Relaxed crystal structures

GeMo2N4 (I-4m2), relaxed in r2SCAN:
{"group": "I-4m2", "cell": {"a": 2.931, "c": 16.284}, "sites": [["Ge", "2a", 0, 0, 0], ["Mo", "4e", 0, 0, 0.3339], ["N", "4e", 0, 0, 0.2022], ["N", "4f", 0, 0.5, 0.0679]]}

GeMo2N4 (Pnnm), relaxed in r2SCAN:
{"group": "Pnnm", "cell": {"a": 10.242, "b": 4.964, "c": 2.882}, "sites": [["Ge", "2a", 0, 0, 0], ["Mo", "4g", 0.2358, 0.378, 0], ["N", "4g", 0.136, 0.7346, 0], ["N", "4g", 0.3826, 0.674, 0]]}

GeMo2N4 (Cmc21), relaxed in r2SCAN:
{"group": "Cmc2_1", "cell": {"a": 20.723, "b": 5.76, "c": 5.067}, "sites": [["Ge", "8b", 0.2177, 0.1462, 0.28], ["N", "8b", 0.2456, 0.1132, 0.6124], ["N", "8b", 0.1277, 0.1303, 0.2726], ["N", "8b", 0.1237, 0.6258, 0.2738], ["Mo", "8b", 0.0683, 0.1287, 0.9429], ["Mo", "8b", 0.0682, 0.6204, 0.9491], ["N", "4a", 0, 0.1276, 0.2779], ["N", "4a", 0, 0.6247, 0.2821]]}

GeMo2N4 (R3m), relaxed in r2SCAN:
{"group": "R3m", "cell": {"a": 5.928, "c": 14.868}, "sites": [["Ge", "3a", 0, 0, 0.125], ["Ge", "3a", 0, 0, 0.8694], ["Mo", "3a", 0, 0, 0.4871], ["Mo", "9b", 0.5187, 0.4813, -0.0087], ["N", "3a", 0, 0, 0.2506], ["N", "3a", 0, 0, 0.7492], ["N", "9b", 0.169, 0.831, 0.0736], ["N", "9b", 0.8306, 0.1694, 0.9055]]}

GeMo2N4 (Pc), relaxed in r2SCAN:
{"group": "Pc", "cell": {"a": 20.901, "b": 5.798, "c": 5.061, "beta": 94.71}, "sites": [["Mo", "2a", 0, 0.1117, 0.27], ["Mo", "2a", -0.0012, 0.6377, 0.2672], ["N", "2a", 0.0705, 0.1251, 0.6242], ["N", "2a", 0.0657, 0.6264, 0.6283], ["Mo", "2a", 0.1352, 0.1293, 0.3111], ["Mo", "2a", 0.1338, 0.6205, 0.3167], ["N", "2a", 0.1939, 0.1312, 0.6656], ["N", "2a", 0.189, 0.6237, 0.6651], ["Ge", "2a", 0.2839, 0.146, 0.7055], ["N", "2a", 0.3108, 0.1142, 0.0488], ["N", "2a", 0.3198, 0.6137, 0.0513], ["Ge", "2a", 0.3485, 0.6455, 0.7275], ["N", "2a", 0.4371, 0.6327, 0.7427], ["N", "2a", 0.4477, 0.1273, 0.7414], ["Mo", "2a", 0.4992, 0.123, 0.4311], ["Mo", "2a", 0.4989, 0.6231, 0.4309], ["N", "2a", 0.561, 0.1326, 0.7847], ["N", "2a", 0.5503, 0.6274, 0.776], ["Ge", "2a", 0.6496, 0.1453, 0.8293], ["N", "2a", 0.6782, 0.1142, 0.1727], ["N", "2a", 0.6868, 0.6136, 0.175], ["Ge", "2a", 0.7143, 0.6454, 0.8509], ["N", "2a", 0.8048, 0.6294, 0.8711], ["N", "2a", 0.8091, 0.1261, 0.8723], ["Mo", "2a", 0.8641, 0.1208, 0.2213], ["Mo", "2a", 0.864, 0.6285, 0.2263], ["N", "2a", 0.9307, 0.1231, 0.9153], ["N", "2a", 0.9298, 0.6283, 0.9097]]}

GeMo2N4 (Pca21), no spin, relaxed in r2SCAN:
{"group": "Pca2_1", "cell": {"a": 5.806, "b": 20.774, "c": 5.079}, "sites": [["Mo", "4a", 0.1252, 0.0009, 0.25], ["N", "4a", 0.1233, 0.0674, 0.5838], ["N", "4a", 0.6262, 0.0638, 0.5833], ["Mo", "4a", 0.1205, 0.1358, 0.2486], ["Mo", "4a", 0.6299, 0.1348, 0.2526], ["N", "4a", 0.1197, 0.1946, 0.5811], ["N", "4a", 0.625, 0.1889, 0.5808], ["Ge", "4a", 0.1049, 0.2852, 0.5897], ["N", "4a", 0.1349, 0.3115, 0.924], ["N", "4a", 0.6367, 0.3199, 0.9223], ["Ge", "4a", 0.6056, 0.3493, 0.5901], ["N", "4a", 0.6176, 0.4379, 0.5764], ["N", "4a", 0.1227, 0.4487, 0.5716], ["Mo", "4a", 0.1269, 0.5002, 0.2438]]}

GeMo2N4 (Fdd2), relaxed in r2SCAN:
{"group": "Fdd2", "cell": {"a": 8.455, "b": 25.339, "c": 8.454}, "sites": [["Ge", "8a", 0, 0, 0], ["Ge", "16b", 0.0017, 0.1728, 0.5059], ["Mo", "16b", 0.1098, 0.3694, 0.3947], ["Mo", "16b", 0.1116, 0.2029, 0.8916], ["Mo", "16b", 0.1151, 0.2973, 0.6174], ["N", "16b", 0.1166, 0.4614, 0.8896], ["N", "16b", 0.1176, 0.3731, 0.134], ["N", "16b", 0.12, 0.0381, 0.6266], ["N", "16b", 0.1208, 0.3767, 0.6371], ["N", "16b", 0.123, 0.0395, 0.1273], ["N", "16b", 0.1243, 0.2077, 0.1289]]}

GeMo2N4 (I-4m2), relaxed in r2SCAN:
{"group": "I-4m2", "cell": {"a": 5.949, "c": 8.52}, "sites": [["Mo", "8i", 0.2404, 0, 0.1096], ["N", "8i", 0.248, 0, 0.8694], ["N", "8i", 0.2587, 0, 0.373], ["Ge", "2b", 0, 0, 0.5], ["Ge", "2c", 0, 0.5, 0.25]]}

GeMo2N4 (Pmn21), relaxed in r2SCAN:
{"group": "Pmn2_1", "cell": {"a": 2.962, "b": 10.287, "c": 4.966}, "sites": [["N", "2a", 0, 0.0057, 0.5679], ["Mo", "2a", 0, 0.1378, 0.2341], ["Mo", "2a", 0, 0.8624, 0.2461], ["N", "2a", 0, 0.2575, 0.583], ["N", "2a", 0, 0.7534, 0.5854], ["Ge", "2a", 0, 0.4387, 0.5764], ["N", "2a", 0, 0.5013, 0.9177]]}

GeMo2N4 (Cm), relaxed in r2SCAN:
{"group": "Im", "cell": {"a": 5.984, "b": 17.953, "c": 8.441, "beta": 89.79}, "sites": [["Mo", "2a", 0.02, 0, 0.02], ["Mo", "4b", 0.2364, 0.0725, 0.2364], ["Mo", "2a", 0.5162, 0, 0.9791], ["Mo", "4b", 0.7246, 0.0751, 0.7569], ["Mo", "4b", 0.459, 0.1704, 0.495], ["Mo", "4b", 0.017, 0.1724, 0.4972], ["Mo", "4b", 0.2439, 0.2441, 0.2724], ["Ge", "2a", 0.7325, 0, 0.3956], ["Ge", "2a", 0.22, 0, 0.6195], ["Ge", "4b", 0.238, 0.1712, 0.8728], ["Ge", "4b", 0.7437, 0.1598, 0.1363], ["N", "2a", 0.4918, 0, 0.2533], ["N", "2a", -0.0234, 0, 0.2595], ["N", "2a", 0.4713, 0, 0.7387], ["N", "2a", -0.0185, 0, 0.7565], ["N", "4b", 0.4864, 0.1636, 0.2562], ["N", "4b", -0.0001, 0.163, 0.2557], ["N", "4b", 0.4983, 0.1684, 0.7491], ["N", "4b", -0.0178, 0.1686, 0.7461], ["N", "4b", 0.2463, 0.0837, -0.0022], ["N", "4b", 0.7504, 0.08, 0.0004], ["N", "4b", 0.2336, 0.0842, 0.4959], ["N", "4b", 0.7408, 0.0869, 0.5152], ["N", "4b", 0.2386, 0.2552, 0.0028], ["N", "4b", 0.7413, 0.2422, 0.0134]]}

GeMo2N4 (R3m), relaxed in r2SCAN:
{"group": "R3m", "cell": {"a": 5.84, "c": 15.581}, "sites": [["Mo", "3a", 0, 0, 0.125], ["Ge", "3a", 0, 0, 0.8735], ["Ge", "3a", 0, 0, 0.4915], ["Mo", "9b", 0.5226, 0.4774, -0.002], ["N", "3a", 0, 0, 0.2431], ["N", "3a", 0, 0, 0.7565], ["N", "9b", 0.176, 0.824, 0.081], ["N", "9b", 0.8242, 0.1758, 0.9104]]}

GeMo2N4 (Amm2), relaxed in r2SCAN:
{"group": "Amm2", "cell": {"a": 2.924, "b": 42.782, "c": 5.083}, "sites": [["Mo", "2a", 0, 0, 0], ["Mo", "2b", 0.5, 0, 0.4881], ["N", "4d", 0, 0.0293, 0.3187], ["N", "4e", 0.5, 0.0305, 0.84], ["Mo", "4d", 0, 0.063, 0.0155], ["N", "4d", 0, 0.096, 0.7131], ["N", "4e", 0.5, 0.0955, 0.1919], ["Mo", "4d", 0, 0.1263, 0.0332], ["Mo", "4e", 0.5, 0.1239, 0.5384], ["N", "4d", 0, 0.1538, 0.6987], ["N", "4e", 0.5, 0.1542, 0.2056], ["Ge", "4d", 0, 0.1971, 0.7015], ["Ge", "4e", 0.5, 0.1974, 0.204], ["N", "4d", 0, 0.2125, 0.3701], ["N", "4e", 0.5, 0.2117, 0.8696]]}

GeMo2N4 (Aem2), relaxed in r2SCAN:
{"group": "Aem2", "cell": {"a": 5.863, "b": 42.744, "c": 5.07}, "sites": [["Mo", "4c", 0.1214, 0.25, 0], ["Mo", "4c", 0.6216, 0.25, 0.0097], ["N", "8d", 0.1248, 0.2802, 0.3309], ["N", "8d", 0.6363, 0.2794, 0.3453], ["Mo", "8d", 0.1392, 0.313, -0.0049], ["N", "8d", 0.1218, 0.3457, 0.658], ["N", "8d", 0.6359, 0.3459, 0.6447], ["Mo", "8d", 0.1238, 0.3763, -0.0136], ["Mo", "8d", 0.6236, 0.3739, -0.0172], ["N", "8d", 0.129, 0.4043, 0.6495], ["N", "8d", 0.6226, 0.4037, 0.653], ["Ge", "8d", 0.1259, 0.4476, 0.6508], ["Ge", "8d", 0.6244, 0.447, 0.6517], ["N", "8d", 0.1254, 0.4621, 0.3163], ["N", "8d", 0.6243, 0.4622, 0.3189]]}

GeMo2N4 (Aea2), relaxed in r2SCAN:
{"group": "Aea2", "cell": {"a": 5.877, "b": 42.535, "c": 5.074}, "sites": [["Mo", "8b", 0.3725, 0.2474, 0.004], ["N", "8b", 0.3693, 0.2793, 0.3274], ["N", "8b", 0.8917, 0.2797, 0.3451], ["Mo", "8b", 0.3853, 0.3122, 0.9947], ["N", "8b", 0.3726, 0.3452, 0.6595], ["N", "8b", 0.8875, 0.3452, 0.6461], ["Mo", "8b", 0.3737, 0.3759, 0.9879], ["Mo", "8b", 0.8733, 0.3734, 0.9842], ["N", "8b", 0.3793, 0.404, 0.6509], ["N", "8b", 0.8726, 0.4033, 0.6545], ["Ge", "8b", 0.3759, 0.4474, 0.6521], ["Ge", "8b", 0.8744, 0.4469, 0.653], ["N", "8b", 0.3753, 0.462, 0.3174], ["N", "8b", 0.8743, 0.462, 0.3201]]}

GeMo2N4 (Cm), relaxed in r2SCAN:
{"group": "Cm", "cell": {"a": 5.066, "b": 8.776, "c": 21.201, "beta": 94.6}, "sites": [["Mo", "2a", 0.0017, 0, 0.005], ["Mo", "4b", 0.9986, 0.3334, 0.9951], ["N", "2a", 0.3621, 0, 0.0603], ["N", "4b", 0.3495, 0.3293, 0.0604], ["Mo", "4b", 0.0423, 0.3331, 0.1261], ["N", "2a", 0.7313, 0, 0.1942], ["N", "4b", 0.7321, 0.3331, 0.1942], ["Mo", "2a", 0.0849, 0, 0.2531], ["Mo", "4b", 0.0858, 0.3334, 0.2559], ["N", "2a", 0.7724, 0, 0.3134], ["N", "4b", 0.7714, 0.3337, 0.3133], ["Ge", "2a", 0.8014, 0, 0.4012], ["Ge", "4b", 0.8011, 0.3335, 0.4011], ["N", "2a", 0.4779, 0, 0.4309], ["N", "4b", 0.4777, 0.3332, 0.4309], ["N", "2a", 0.2952, 0, 0.9401], ["N", "4b", 0.3228, 0.342, 0.9403], ["Mo", "2a", 0.9586, 0, 0.8757], ["N", "2a", 0.6232, 0, 0.8139], ["N", "4b", 0.5974, 0.3412, 0.8135], ["Mo", "2a", 0.9186, 0, 0.7509], ["Mo", "4b", 0.9203, 0.3334, 0.7574], ["N", "2a", 0.5607, 0, 0.6966], ["N", "4b", 0.5697, 0.3302, 0.6966], ["Ge", "2a", 0.5364, 0, 0.6092], ["Ge", "4b", 0.5381, 0.3328, 0.6091], ["N", "2a", 0.193, 0, 0.5786], ["N", "4b", 0.1944, 0.3339, 0.5786]]}

GeMo2N4 (Pc), relaxed in r2SCAN:
{"group": "Pc", "cell": {"a": 21.229, "b": 5.875, "c": 5.076, "beta": 94.59}, "sites": [["Mo", "2a", 0.9948, 0.1225, 0.0023], ["Mo", "2a", 0.0051, 0.6225, 0.0058], ["Mo", "2a", 0.125, 0.1354, 0.0366], ["Mo", "2a", 0.8749, 0.6354, 0.953], ["Mo", "2a", 0.253, 0.1237, 0.0727], ["Mo", "2a", 0.7469, 0.6237, 0.9034], ["Mo", "2a", 0.248, 0.6233, 0.0673], ["Mo", "2a", 0.752, 0.1233, 0.9014], ["Ge", "2a", 0.3968, 0.1259, 0.7849], ["Ge", "2a", 0.6031, 0.6259, 0.5194], ["Ge", "2a", 0.3957, 0.6244, 0.7854], ["Ge", "2a", 0.6042, 0.1244, 0.5206], ["N", "2a", 0.0589, 0.1193, 0.3471], ["N", "2a", 0.941, 0.6193, 0.3077], ["N", "2a", 0.0597, 0.6417, 0.3651], ["N", "2a", 0.9403, 0.1417, 0.3252], ["N", "2a", 0.1913, 0.1226, 0.7237], ["N", "2a", 0.8086, 0.6226, 0.5957], ["N", "2a", 0.1913, 0.6374, 0.7102], ["N", "2a", 0.8086, 0.1375, 0.5822], ["N", "2a", 0.3094, 0.1294, 0.7546], ["N", "2a", 0.6905, 0.6293, 0.5476], ["N", "2a", 0.3081, 0.6226, 0.7578], ["N", "2a", 0.6918, 0.1226, 0.5516], ["N", "2a", 0.426, 0.1253, 0.4601], ["N", "2a", 0.5739, 0.6254, 0.1751], ["N", "2a", 0.4262, 0.6243, 0.4628], ["N", "2a", 0.5738, 0.1242, 0.1777]]}

GeMo2N4 (Aea2), relaxed in r2SCAN:
{"group": "Aea2", "cell": {"a": 5.931, "b": 42.033, "c": 5.154}, "sites": [["Mo", "8b", 0.3737, 0.2474, 0.0099], ["N", "8b", 0.3659, 0.2795, 0.3352], ["N", "8b", 0.8907, 0.2797, 0.3499], ["Mo", "8b", 0.3901, 0.3128, 0.9864], ["N", "8b", 0.3803, 0.3442, 0.674], ["N", "8b", 0.8953, 0.3457, 0.6646], ["Mo", "8b", 0.3394, 0.3767, 0.004], ["Mo", "8b", 0.8959, 0.3724, 0.9607], ["N", "8b", 0.3878, 0.4061, 0.3156], ["N", "8b", 0.8765, 0.4001, 0.3277], ["Ge", "8b", 0.3787, 0.4502, 0.3162], ["Ge", "8b", 0.8752, 0.4442, 0.3165], ["N", "8b", 0.3793, 0.4621, 0.6551], ["N", "8b", 0.8668, 0.4612, 0.6437]]}

GeMo2N4 (Pnma), relaxed in r2SCAN:
{"group": "Pnma", "cell": {"a": 10.277, "b": 2.963, "c": 19.855}, "sites": [["Ge", "4c", 0.1119, 0.25, 0.0962], ["Ge", "4c", 0.1474, 0.25, 0.9054], ["Mo", "4c", 0.136, 0.25, 0.5083], ["Mo", "4c", 0.305, 0.25, 0.7506], ["Mo", "4c", 0.4472, 0.25, 0.2523], ["Mo", "4c", 0.4621, 0.25, 0.1123], ["N", "4c", 0.1063, 0.25, 0.3111], ["N", "4c", 0.1162, 0.25, 0.1891], ["N", "4c", 0.1287, 0.25, 0.6873], ["N", "4c", 0.1407, 0.25, 0.8119], ["N", "4c", 0.2797, 0.25, 0.4383], ["N", "4c", 0.2764, 0.25, 0.0622], ["N", "4c", 0.4529, 0.25, 0.942], ["N", "4c", 0.4739, 0.25, 0.5697]]}
